Relaxed surfaces of TcY6CaSi8O28 (P1)

Miller indices refer to the conventional cell with roughly a = 10.0 Å, b = 8.0 Å, c = 7.4 Å, alpha = 90.0°, beta = 69.0°, gamma = 90.3°. A slab's termination, or an adsorbate's site, needn't be the most stable one. Unless it was free, the lattice is the bulk crystal's, which may come from another functional.

A (001) slab (2 Ca, 56 O, 16 Si, 2 Tc and 12 Y atoms, net moment 6 μB), relaxed in r2SCAN with the first 32 atoms held:
88
Lattice="8.0202 0 0 -0.0526 10.0293 0 0 0 28.9163" pbc="T T F"
O 5.546 1.056 12.06
O 6.028 5.876 12.171
O 1.955 5.393 12.334
O 1.864 0.299 12.371
Y 4.005 9.449 12.748
Y 7.937 4.423 12.766
Y 4.059 4.48 12.758
Tc -0.01 9.352 12.761
O 6.169 8.4 13.142
O 6.021 3.31 13.303
Si 6.003 1.711 13.48
Si 6.085 6.816 13.555
O 7.423 0.971 13.814
O 7.387 6.195 14.25
O 4.72 6.323 14.261
O 4.805 1.102 14.354
O 0.614 8.821 14.562
O 3.317 3.925 14.738
O 3.256 8.857 14.726
O 0.643 3.766 14.767
Si 2.023 3.249 15.428
Si 1.907 8.289 15.393
O 2.075 1.697 15.749
O 1.957 6.731 15.773
Ca 0.01 0.681 16.124
Y 3.955 0.499 16.248
Y 0.037 5.543 16.247
Y 3.931 5.61 16.23
O 6.015 4.553 16.533
O 5.975 9.629 16.607
O 2.012 4.155 16.849
O 1.814 9.196 16.803
O 3.359 1.364 7.892
O 0.555 6.069 7.861
O 0.589 1.176 7.976
O 3.334 6.165 7.965
Si 2.032 0.637 8.42
Si 1.931 5.603 8.495
O 2.072 9.08 8.703
O 2.003 4.03 8.944
Ca 0.043 7.888 9.081
Y 0.125 2.821 9.347
Y 3.819 7.788 9.328
Y 3.861 2.798 9.415
O 6.058 1.888 9.638
O 5.948 6.94 9.671
O 2.043 1.436 9.988
O 1.869 6.561 9.962
O 4.738 9.604 10.282
O 7.344 4.683 10.412
O 4.648 4.679 10.461
Si 6.006 5.572 10.496
Si 6.025 0.562 10.565
O 7.404 9.852 10.852
Si 1.895 1.731 11.593
Si 1.944 6.808 11.572
O 0.544 2.595 11.659
O 3.347 7.611 11.706
O 3.232 2.599 11.852
O 0.633 7.699 11.911
O 4.716 2.276 17.34
O 7.327 7.358 17.33
O 4.609 7.418 17.391
Si 6.001 8.27 17.412
Si 5.95 3.29 17.505
O 7.41 2.52 17.668
Si 1.907 9.476 18.448
Si 1.911 4.444 18.508
O 3.35 0.245 18.598
O 0.549 5.291 18.608
O 0.647 0.359 18.709
O 3.227 5.332 18.777
O 5.555 3.801 18.983
O 6.036 8.536 19.052
O 1.861 2.986 19.287
O 1.928 8.073 19.274
Tc 7.969 2.07 19.526
Y 4.117 2.123 19.645
Y 7.835 7.171 19.634
Y 4.095 7.303 19.644
O 6.255 1.042 20.03
O 5.995 5.925 20.414
Si 5.946 4.295 20.517
Si 6.096 9.467 20.495
O 7.432 3.553 20.655
O 4.632 9.055 20.995
O 7.419 8.805 21.08
O 4.756 3.518 21.252

A (101) slab (2 Ca, 56 O, 16 Si, 2 Tc and 12 Y atoms, net moment 6 μB), relaxed in r2SCAN with the first 34 atoms held:
88
Lattice="8.0202 0 0 -0.042 10.0776 0 0 0 28.7091" pbc="T T F"
Si 5.996 3.09 11.892
O 2.023 4.186 12.043
O 6.026 4.691 12.086
O 6.18 9.817 12.258
Tc 0.042 0.693 12.633
Y 0.048 5.609 12.557
Y 3.942 5.669 12.591
Y 4.058 0.773 12.69
O 1.864 1.672 13.018
O 1.968 6.798 13.027
O 5.546 2.436 13.311
Si 1.907 3.26 13.429
O 0.625 9.149 13.579
O 3.266 9.064 13.723
Si 1.917 8.193 13.819
O 0.556 3.834 14.071
O 3.247 3.74 14.18
O 7.423 1.171 14.529
O 4.634 6.214 14.644
O 7.347 6.216 14.59
Si 6.003 1.939 14.794
O 4.805 0.896 15.012
Si 6.014 6.781 15.29
O 1.825 7.885 15.467
O 5.986 8.335 15.621
O 6.021 3.223 15.762
Y 3.913 9.236 15.977
Ca -0.032 9.453 16.012
Y 7.937 4.402 16.134
Y 4.059 4.449 16.168
O 2.075 0.372 16.435
O 1.955 5.404 16.486
O 6.028 5.867 16.699
Si 1.931 6.968 16.863
O 7.319 8.789 7.812
O 4.528 8.921 7.917
O 4.563 3.758 8.086
O 7.282 3.933 8.304
Si 5.975 9.478 8.34
Si 5.868 4.568 8.362
O 6.007 0.984 8.627
O 1.986 0.712 8.69
O 5.8 6.116 8.764
Y 3.903 1.875 9.036
Ca 0.093 2.012 9.129
Y 7.831 7.258 9.283
Y 4.018 7.499 9.477
O 2.099 3.213 9.565
O 1.86 8.197 9.572
O 6.013 8.669 9.903
Si 1.936 9.789 9.942
O 0.684 5.44 10.318
Si 2.038 4.562 10.376
O 3.334 5.539 10.378
O 3.354 10.067 10.724
O 0.676 0.119 10.877
O 4.763 2.514 11.024
Si 6.1 8.386 11.511
O 7.448 2.399 11.601
O 7.392 7.445 11.583
O 4.745 7.54 11.756
Si 2.01 1.715 17.236
O 0.651 2.581 17.175
O 3.339 2.645 17.226
O 3.264 7.538 17.589
O 0.563 7.364 17.664
O 7.412 9.832 18.218
O 4.704 9.955 18.153
Si 6.016 5.534 18.34
O 4.692 4.609 18.533
O 7.321 4.605 18.489
O 2.008 1.443 18.888
Si 6.092 0.218 18.998
O 6.004 6.98 19.071
Y 3.976 2.63 19.318
Tc 7.751 8.1 19.303
O 6.066 1.812 19.379
Y 0.137 2.768 19.411
Y 3.978 8.329 19.637
O 1.48 8.984 19.815
O 1.926 4.15 20.039
O 6.166 9.207 20.233
Si 1.863 0.438 20.278
Si 1.838 5.725 20.284
O 0.44 6.463 20.322
O 3.432 0.425 20.648
O 3.151 6.517 20.566
O 0.723 1.299 20.973

A (1-10) slab (2 Ca, 56 O, 16 Si, 2 Tc and 12 Y atoms, net moment 6 μB), relaxed in r2SCAN with the first 40 atoms held:
88
Lattice="7.4193 0 0 -3.6327 12.283 0 0 0 28.1176" pbc="T T F"
O -0.084 5.713 11.775
O 3.874 5.7 11.766
O 1.849 0.016 11.938
Si 0.205 0.21 12.223
Si 3.486 0.195 12.234
O -0.24 8.355 12.344
Y 3.775 3.52 12.424
O 4.053 8.345 12.424
O 1.897 7.264 12.472
Y 1.946 9.581 12.492
Y -1.82 9.846 12.59
Y 0.006 3.606 12.662
O 3.575 11.031 12.748
Si 0.336 6.917 12.764
Si 3.458 6.895 12.76
O 0.264 11.04 12.839
O -0.007 1.388 13.293
O 3.722 1.389 13.285
O 2.073 4.095 13.751
O 5.4 4.065 13.847
O 0.275 6.567 14.36
O 3.498 6.59 14.367
O -1.816 9.237 14.796
O 1.929 9.028 14.865
O 0.059 3.475 15.146
Si 1.691 3.806 15.28
O 2.219 11.75 15.283
O -1.926 11.889 15.281
Si 5.826 3.718 15.365
Y 3.782 0.789 15.538
Y 0.009 1.027 15.581
Ca -1.875 7.038 15.551
Tc 1.918 7.053 15.6
O 5.426 2.21 15.778
O 2.206 2.383 15.828
Si -1.541 10.409 15.833
Si 1.738 10.32 15.856
O 0.108 10.642 16.053
O 1.906 5.071 16.303
O 5.56 4.874 16.419
O -1.876 10.163 7.956
O 1.93 10.736 8.154
O 1.747 2.079 8.847
O 5.556 1.772 8.891
O 0.209 8.667 8.942
O 5.904 4.655 9.117
Si -1.44 9.14 9.073
Si 1.713 9.341 9.068
O 1.735 4.943 9.208
O -1.929 7.525 9.209
O 2.585 7.978 9.169
Ca -1.962 12.109 9.225
Y 3.798 6.135 9.526
Y -0.053 6.23 9.556
Tc 1.9 12.142 9.595
Si 5.378 3.182 9.685
Si 2.092 3.36 9.68
O 3.764 3.633 9.83
O -1.633 9.975 10.445
O 1.814 10.259 10.452
O 7.06 0.382 10.686
O 4.092 0.501 10.752
O 5.786 3.102 11.258
O 1.709 3.252 11.268
O 3.401 7.431 16.849
O 0.401 7.453 16.812
O -1.925 10.241 17.425
O 2.114 10.244 17.451
O 0.202 0.546 17.643
O 3.645 0.589 17.632
O -1.803 6.977 18.122
Si -0.15 7.266 18.352
Si 3.969 7.263 18.39
Y 1.926 4.249 18.53
Y 0.113 10.699 18.52
Y 5.61 4.502 18.592
O -0.237 2.953 18.83
Y 3.798 10.706 18.759
O 3.556 5.74 18.907
O 0.277 5.755 18.883
Si 0.344 1.407 19.02
Si 3.488 1.377 19.045
O 4.125 2.905 18.988
O 1.919 1.954 19.2
O 0.072 8.602 19.18
O 3.761 8.558 19.279
O 3.771 0.102 19.995
O -0.035 0.252 20.064

A (011) slab (2 Ca, 56 O, 16 Si, 2 Tc and 12 Y atoms, net moment 6 μB), relaxed in r2SCAN with the first 30 atoms held:
88
Lattice="10.0294 0 0 2.7379 10.5851 0 0 0 25.9122" pbc="T T F"
Si 6.826 0.827 10.986
O 5.329 8.301 11.159
O 10.435 8.342 11.342
Y 5.631 4.21 11.603
Y 10.55 4.224 11.613
Y 7.161 9.504 11.59
Tc 12.09 9.426 11.652
O 0.974 0.007 12.036
Si 4.464 7.233 11.982
Si 9.517 7.166 11.982
O 6.198 0.297 12.361
O 3.027 7.788 12.548
O 8.121 7.674 12.598
O 2.297 4.283 12.887
O 7.433 4.41 12.909
O 10.313 6.192 12.993
O 5.322 6.357 13.025
O 4.563 2.834 13.189
O 9.639 2.892 13.236
O 11.555 10.131 13.421
O 6.501 10.263 13.578
Si 8.282 3.414 13.875
Si 3.265 3.487 13.89
Ca 0.681 1.056 14.182
Y 5.543 1.097 14.309
Y 2.136 6.376 14.264
Y 7.196 6.362 14.289
O 7.383 2.329 14.65
O 3.765 4.793 14.72
Si 11.017 9.697 14.893
O 4.792 0.256 7.775
O 9.501 0.099 7.891
O 4.298 8.714 7.9
O 9.551 8.89 7.995
O 8.771 5.866 8.229
O 3.861 5.871 8.356
Si 8.26 9.592 8.512
Si 3.259 9.679 8.584
Ca 10.558 7.142 8.781
Y 5.47 7.271 9.001
Y 9.518 1.771 9.234
Y 4.523 1.723 9.268
O 7.202 8.643 9.329
O 1.377 0.315 9.388
Si 8.296 5.257 9.594
Si 3.297 5.182 9.666
O 2.55 8.841 9.847
O 8.888 3.749 9.912
O 3.968 3.711 9.955
O 1.727 5.265 9.97
O 6.724 5.399 10.001
O 8.657 10.523 9.956
O 6.347 2.319 10.58
O 8.428 0.563 10.812
O 1.101 2.298 10.76
O 9.206 6.109 10.765
Si 1.766 0.83 10.881
O 3.373 0.821 10.946
O 4.149 6.031 10.884
O 2.543 2.473 14.96
Si 5.988 9.657 14.952
O 8.58 4.521 15.113
O 4.425 9.764 15.211
O 9.45 9.873 15.223
O 6.629 8.225 15.395
O 11.56 8.23 15.352
O 9.185 0.073 15.875
O 4.113 0.054 15.951
O 11.1 4.96 16.001
O 5.997 5.183 16.085
O 9.013 6.812 16.107
Si 4.395 5.284 16.183
O 3.78 6.781 16.221
Si 9.51 5.262 16.336
O 5.439 2.03 16.595
O 10.518 2.074 16.583
Y 3.227 8.813 16.704
Y 8.304 8.82 16.741
Tc 2.127 3.162 16.762
Y 7.274 3.285 16.819
O 3.637 4.314 17.243
Si 4.428 1 17.322
Si 9.532 0.969 17.306
O 8.892 4.591 17.63
O 3.023 1.726 17.713
O 8.194 1.627 17.81
O 2.962 10.377 18.128
O 7.787 10.388 18.196

A (01-1) slab (2 Ca, 56 O, 16 Si, 2 Tc and 12 Y atoms, net moment 6 μB), relaxed in r2SCAN with the first 30 atoms held:
88
Lattice="10.0294 0 0 -2.6537 10.5905 0 0 0 25.9933" pbc="T T F"
O 7.617 5.372 11.226
O 2.626 5.364 11.394
Y -0.56 4.142 11.596
Y 4.501 4.115 11.585
Y 2.889 9.394 11.615
Ca -1.973 9.514 11.557
Si 6.822 6.515 12.04
Si 1.768 6.525 12.106
O 1.119 2.521 12.319
O 6.34 2.625 12.286
O 5.425 5.981 12.633
O 0.331 6.047 12.739
O 4.729 9.239 12.885
O 2.634 7.497 13.041
O 7.739 7.321 13.109
O 9.639 0.13 13.233
O 4.563 0.168 13.169
O -0.135 8.926 13.15
O 3.949 3.387 13.571
O 8.882 3.421 13.585
Si 5.628 10.166 13.844
Si 0.611 10.161 13.917
Tc -0.635 7.176 14.227
Y 0.52 1.932 14.311
Y 5.631 1.94 14.295
Y 4.465 7.247 14.295
O 2.297 0.68 14.557
O 7.433 0.678 14.686
Si 3.281 3.919 14.941
Si 8.321 4.01 14.973
O 4.74 2.803 7.726
O 1.75 4.784 7.936
O 6.77 4.753 7.964
O -0.091 2.593 8.057
O 1.33 7.776 8.287
O 6.193 7.792 8.343
Si 5.495 4 8.499
Si 0.55 4.049 8.626
Y 4.502 1.217 9.146
Y 2.79 6.358 9.104
Y 7.737 6.378 9.057
Tc 9.481 1.196 9.275
O -0.581 4.986 9.277
O 4.527 4.998 9.369
Si 0.615 8.381 9.572
Si 5.637 8.459 9.666
O -0.958 8.177 9.783
O 5.953 3.039 9.871
O 1.134 9.894 9.935
O 6.208 10.011 9.88
O 4.065 8.265 9.963
O 1.102 3.452 10.082
O 1.104 0.873 10.195
O 6.234 0.627 10.446
O 8.422 2.212 10.555
O 3.364 2.236 10.717
O 1.472 7.528 10.796
Si 6.803 2.071 10.876
Si 1.779 2.245 10.911
O 6.535 7.667 10.868
O 5.934 9.018 15.019
O 1.708 3.782 15.069
O 6.729 3.815 15.171
O -1.198 5.534 15.218
O 1.177 9.59 15.339
O 3.857 5.375 15.381
O 1.005 7.003 15.378
O -1.552 8.29 15.629
O 4.151 2.939 15.955
O 9.144 3.122 16.03
O 6.213 6.764 16.067
Si 6.917 8.219 16.145
O 3.341 8.284 16.056
Si 1.723 8.279 16.186
O 0.505 1.109 16.506
O 5.677 1.086 16.582
Y 5.545 4.779 16.74
Ca 0.637 4.982 16.715
Y -0.47 10.249 16.884
Y 4.832 10.426 16.874
Si 4.581 2.01 17.358
Si -0.369 2.194 17.391
O 6.684 9.099 17.44
O 0.942 8.517 17.556
O 3.332 1.161 17.829
O 8.366 1.419 17.925
O 5.201 3.249 18.182
O 0.405 3.338 18.159
